Relaxed crystal structures

LiLa2VO6 (P-1), relaxed in r2SCAN:
{"group": "P-1", "cell": {"a": 5.809, "b": 5.822, "c": 8.52, "alpha": 100.77, "beta": 98.07, "gamma": 92.75}, "sites": [["Li", "2i", 0.1644, 0.1648, 0.0003], ["La", "2i", 0.0393, 0.2951, 0.6498], ["La", "2i", 0.475, 0.2098, 0.3511], ["V", "2i", 0.3213, 0.7097, 0.0606], ["O", "2i", 0.1431, 0.9254, 0.1332], ["O", "2i", 0.2404, 0.4736, 0.1387], ["O", "2i", 0.248, 0.4934, 0.4929], ["O", "2i", 0.2503, 0.9955, 0.5022], ["O", "2i", 0.274, 0.6565, 0.8559], ["O", "2i", 0.4017, 0.1722, 0.859]]}

La3TaV2O12 (C2/c), relaxed in r2SCAN:
{"group": "C2/c", "cell": {"a": 7.566, "b": 11.821, "c": 11.806, "beta": 110.69}, "sites": [["La", "4e", 0, 0.8767, 0.25], ["La", "8f", 0.3334, 0.8718, 0.9186], ["Ta", "4e", 0, 0.3899, 0.25], ["V", "8f", 0.3325, 0.3774, 0.912], ["O", "8f", 0.13, 0.2977, 0.3795], ["O", "8f", 0.1861, 0.457, 0.2001], ["O", "8f", 0.4425, 0.2995, 0.0401], ["O", "8f", 0.2167, 0.2946, 0.7883], ["O", "8f", 0.506, 0.4497, 0.8801], ["O", "8f", 0.1587, 0.4632, 0.9317]]}

La2LuV3O12 (C2/c), relaxed in r2SCAN:
{"group": "C2/c", "cell": {"a": 7.226, "b": 11.676, "c": 11.425, "beta": 108.32}, "sites": [["Lu", "4e", 0, 0.8765, 0.25], ["La", "8f", 0.3326, 0.8746, 0.9101], ["V", "4e", 0, 0.3711, 0.25], ["V", "8f", 0.3365, 0.3768, 0.9186], ["O", "8f", 0.1106, 0.2906, 0.378], ["O", "8f", 0.1829, 0.4449, 0.2146], ["O", "8f", 0.4637, 0.3089, 0.054], ["O", "8f", 0.2074, 0.2912, 0.7969], ["O", "8f", 0.4986, 0.4568, 0.8705], ["O", "8f", 0.1621, 0.4582, 0.9512]]}

La2BiV3O12 (C2/c), relaxed in r2SCAN:
{"group": "C2/c", "cell": {"a": 7.289, "b": 11.874, "c": 11.556, "beta": 107.66}, "sites": [["Bi", "4e", 0, 0.8835, 0.25], ["La", "8f", 0.3367, 0.8736, 0.9141], ["V", "4e", 0, 0.3722, 0.25], ["V", "8f", 0.3349, 0.3789, 0.9175], ["O", "8f", 0.1173, 0.2945, 0.3752], ["O", "8f", 0.1741, 0.4497, 0.2118], ["O", "8f", 0.4574, 0.3032, 0.044], ["O", "8f", 0.213, 0.2995, 0.7953], ["O", "8f", 0.5052, 0.4567, 0.8744], ["O", "8f", 0.1627, 0.4571, 0.9545]]}

La2BiV2O8(AsO4) (C2/c), relaxed in r2SCAN:
{"group": "C2/c", "cell": {"a": 7.31, "b": 11.837, "c": 11.565, "beta": 108.52}, "sites": [["Bi", "4e", 0, 0.8693, 0.25], ["La", "8f", 0.331, 0.8763, 0.9131], ["As", "4e", 0, 0.3716, 0.25], ["V", "8f", 0.3337, 0.375, 0.9178], ["O", "8f", 0.1149, 0.2948, 0.3757], ["O", "8f", 0.1703, 0.4486, 0.2136], ["O", "8f", 0.4575, 0.2998, 0.0468], ["O", "8f", 0.2083, 0.2953, 0.7921], ["O", "8f", 0.4994, 0.4528, 0.8758], ["O", "8f", 0.1641, 0.4538, 0.955]]}

La3V2O8(AsO4) (C2/c), relaxed in r2SCAN:
{"group": "C2/c", "cell": {"a": 7.349, "b": 11.926, "c": 11.62, "beta": 108.44}, "sites": [["La", "4e", 0, 0.8743, 0.25], ["La", "8f", 0.3342, 0.8754, 0.9156], ["As", "4e", 0, 0.3745, 0.25], ["V", "8f", 0.334, 0.3753, 0.9167], ["O", "8f", 0.1198, 0.2983, 0.3741], ["O", "8f", 0.1663, 0.4512, 0.2115], ["O", "8f", 0.456, 0.2977, 0.0418], ["O", "8f", 0.2104, 0.2977, 0.7918], ["O", "8f", 0.5019, 0.4525, 0.8765], ["O", "8f", 0.1662, 0.4526, 0.957]]}

La2BiV2O8(PO4) (C2/c), relaxed in r2SCAN:
{"group": "C2/c", "cell": {"a": 7.267, "b": 11.819, "c": 11.435, "beta": 109.02}, "sites": [["Bi", "4e", 0, 0.8657, 0.25], ["La", "8f", 0.3267, 0.8771, 0.9132], ["P", "4e", 0, 0.3726, 0.25], ["V", "8f", 0.3322, 0.3741, 0.9186], ["O", "8f", 0.1059, 0.2996, 0.3654], ["O", "8f", 0.1545, 0.4457, 0.2176], ["O", "8f", 0.4654, 0.2979, 0.047], ["O", "8f", 0.2018, 0.2953, 0.7916], ["O", "8f", 0.4938, 0.4529, 0.8739], ["O", "8f", 0.1659, 0.4497, 0.9628]]}

La2BiV3O12 (C2/c), relaxed in r2SCAN:
{"group": "C2/c", "cell": {"a": 16.343, "b": 11.848, "c": 5.187, "beta": 108.63}, "sites": [["Bi", "4e", 0, 0.6189, 0.25], ["La", "8f", 0.3348, 0.6265, 0.583], ["V", "4e", 0, 0.128, 0.25], ["V", "8f", 0.3348, 0.1224, 0.587], ["O", "8f", 0.0421, 0.2055, 0.0434], ["O", "8f", 0.0834, 0.0491, 0.4586], ["O", "8f", 0.3776, 0.1985, 0.379], ["O", "8f", 0.2901, 0.2023, 0.7828], ["O", "8f", 0.4185, 0.0452, 0.8104], ["O", "8f", 0.2523, 0.0448, 0.3747]]}

La2BiV3O12 (P-1), relaxed in r2SCAN:
{"group": "P-1", "cell": {"a": 10.104, "b": 10.105, "c": 5.163, "alpha": 75.3, "beta": 104.68, "gamma": 108.2}, "sites": [["La", "2i", 0.6269, 0.6258, 0.2483], ["Bi", "2i", 0.961, 0.2945, 0.5834], ["La", "2i", 0.2894, 0.956, 0.9172], ["V", "2i", 0.1227, 0.1246, 0.2517], ["V", "2i", 0.4575, 0.7911, 0.5811], ["V", "2i", 0.7964, 0.4608, 0.917], ["O", "2i", 0.2476, 0.1593, 0.0554], ["O", "2i", 0.1544, 0.2453, 0.4609], ["O", "2i", 0.126, 0.9637, 0.4625], ["O", "2i", 0.9653, 0.1314, 0.0297], ["O", "2i", 0.5792, 0.8263, 0.3757], ["O", "2i", 0.8319, 0.5851, 0.1164], ["O", "2i", 0.4922, 0.9117, 0.7871], ["O", "2i", 0.9146, 0.4929, 0.7026], ["O", "2i", 0.4622, 0.6305, 0.7918], ["O", "2i", 0.6346, 0.4639, 0.7118], ["O", "2i", 0.2963, 0.7945, 0.371], ["O", "2i", 0.8029, 0.3021, 0.1347]]}

La4LuBiV6O24 (C2), relaxed in r2SCAN:
{"group": "C2", "cell": {"a": 7.265, "b": 11.764, "c": 11.494, "beta": 108.15}, "sites": [["Bi", "2a", 0, 0.8801, 0], ["Lu", "2b", 0, 0.1242, 0.5], ["La", "4c", 0.3292, 0.8749, 0.6606], ["La", "4c", 0.6621, 0.1261, 0.8365], ["V", "2a", 0, 0.3709, 0], ["V", "2b", 0, 0.6278, 0.5], ["V", "4c", 0.3311, 0.3776, 0.6644], ["V", "4c", 0.6601, 0.6228, 0.8282], ["O", "4c", 0.8877, 0.7077, 0.3736], ["O", "4c", 0.8176, 0.5553, 0.5363], ["O", "4c", 0.457, 0.3042, 0.7943], ["O", "4c", 0.205, 0.2928, 0.5436], ["O", "4c", 0.4953, 0.4574, 0.619], ["O", "4c", 0.1583, 0.4568, 0.7009], ["O", "4c", 0.1162, 0.2927, 0.1274], ["O", "4c", 0.174, 0.4495, 0.9627], ["O", "4c", 0.536, 0.6928, 0.6949], ["O", "4c", 0.7847, 0.7037, 0.9517], ["O", "4c", 0.4934, 0.5448, 0.8735], ["O", "4c", 0.8338, 0.5422, 0.7955]]}

La4LuBiV6O24 (I-4m2), relaxed in r2SCAN:
{"group": "I-4m2", "cell": {"a": 7.385, "c": 19.371}, "sites": [["Lu", "2a", 0, 0, 0], ["Bi", "2d", 0, 0.5, 0.75], ["La", "4e", 0, 0, 0.3308], ["La", "4f", 0, 0.5, 0.0812], ["V", "2b", 0, 0, 0.5], ["V", "4e", 0, 0, 0.1607], ["V", "2c", 0, 0.5, 0.25], ["V", "4f", 0, 0.5, 0.585], ["O", "8i", 0.1744, 0, 0.8974], ["O", "8i", 0.1778, 0, 0.5561], ["O", "8i", 0.1794, 0, 0.2169], ["O", "8i", 0.322, 0, 0.6941], ["O", "8i", 0.3224, 0, 0.3581], ["O", "8i", 0.316, 0, 0.0306]]}

La4LuBiV6O24 (F222), relaxed in r2SCAN:
{"group": "F222", "cell": {"a": 10.343, "b": 31.435, "c": 6.481}, "sites": [["Lu", "4a", 0, 0, 0], ["Bi", "4d", 0.25, 0.25, 0.75], ["La", "8f", 0, 0.3345, 0], ["La", "8i", 0.25, 0.0811, 0.25], ["V", "4b", 0, 0, 0.5], ["V", "8f", 0, 0.1674, 0], ["V", "4c", 0.25, 0.25, 0.25], ["V", "8i", 0.25, 0.5779, 0.25], ["O", "16k", 0.0871, 0.029, 0.3255], ["O", "16k", 0.0896, 0.3626, 0.3332], ["O", "16k", 0.0917, 0.6968, 0.3329], ["O", "16k", 0.1554, 0.0486, 0.9155], ["O", "16k", 0.1612, 0.3914, 0.9146], ["O", "16k", 0.1604, 0.7203, 0.9194]]}
